Relaxed structures from a DFT study of a 4-layer stack of BN in Ab Bc Ca Ab stacking; sites lettered from the bottom, anions in capitals

They can include metastable forms, forms that only their symmetry keeps from distorting, and reference structures, such as a clean host or a free molecule. Many lattices were held, and may come from another functional.

A free-standing sheet (4 B and 4 N atoms), relaxed in optB86b-vdW:
8
Lattice="2.1739 -1.2551 0 2.1739 1.2551 0 0 0 24" pbc="T T F"
N 0 0 7.116
B 1.449 0 7.117
N 1.449 0 10.374
B 2.899 0 10.375
B 0 0 13.626
N 2.899 0 13.625
N 0 0 16.884
B 1.449 0 16.884
